Relaxed point defects in Mn3Ga (I4/mmm)

Each is one defect in a periodic cell, named by the atoms that it adds and removes. Nearby atoms may have rearranged, and its site needn't be the most stable one. Unless it was free, the lattice is the bulk crystal's, which may come from another functional.

One Mn vacancy (Ga16Mn47, net moment 51.4 μB), relaxed in r2SCAN:
63
Lattice="0 7.979 7.2392 7.979 0 7.2392 15.9579 15.9579 14.4785" pbc="T T T"
Mn 1.96 1.995 3.551
Mn 5.982 0.018 5.445
Mn 1.977 3.992 5.414
Mn 5.982 3.972 5.445
Mn 3.989 5.984 5.429
Ga 1.996 5.983 7.239
Ga 5.983 5.986 7.239
Mn 7.979 3.955 7.308
Mn 5.97 4.004 9.049
Mn 3.989 5.984 9.049
Mn 2.009 7.964 9.049
Mn 5.988 7.983 9.049
Mn 9.97 7.983 9.049
Mn 7.979 9.974 9.049
Mn 7.979 5.99 9.054
Ga 7.979 3.963 10.79
Mn 5.984 5.996 10.866
Mn 9.974 5.996 10.866
Ga 3.991 7.978 10.859
Ga 7.979 7.992 10.873
Ga 11.967 7.978 10.859
Mn 5.987 9.974 10.87
Mn 9.971 9.974 10.87
Ga 7.979 11.955 10.873
Mn 7.979 5.995 12.671
Mn 9.976 7.997 12.684
Mn 7.979 9.974 12.73
Mn 11.979 9.974 12.666
Mn 9.976 11.951 12.684
Mn 7.979 13.952 12.671
Mn 11.968 13.963 12.669
Mn 11.98 7.979 14.471
Ga 9.947 9.974 14.548
Ga 13.976 9.974 14.465
Mn 11.98 11.969 14.471
Ga 9.975 13.965 14.479
Ga 13.962 13.962 14.479
Mn 15.958 15.993 14.548
Mn 11.974 9.974 16.284
Mn 9.988 11.983 16.288
Mn 13.967 11.965 16.288
Mn 17.949 11.965 16.288
Mn 11.968 13.963 16.288
Mn 15.958 13.957 16.293
Mn 13.948 15.943 16.288
Ga 15.958 15.984 18.029
Mn 13.998 17.953 18.029
Ga 11.97 11.97 18.098
Ga 19.946 11.97 18.098
Mn 13.963 13.952 18.105
Mn 17.953 13.952 18.105
Mn 15.958 17.953 19.846
Mn 13.981 15.956 19.893
Mn 17.935 15.956 19.893
Mn 19.937 17.953 19.906
Mn 13.981 19.95 19.893
Mn 15.958 15.96 21.707
Mn 19.936 15.958 21.711
Ga 17.94 17.953 21.704
Mn 15.958 19.945 21.707
Mn 19.936 19.948 21.711
Ga 21.968 17.953 21.787
Mn 19.942 17.953 23.523
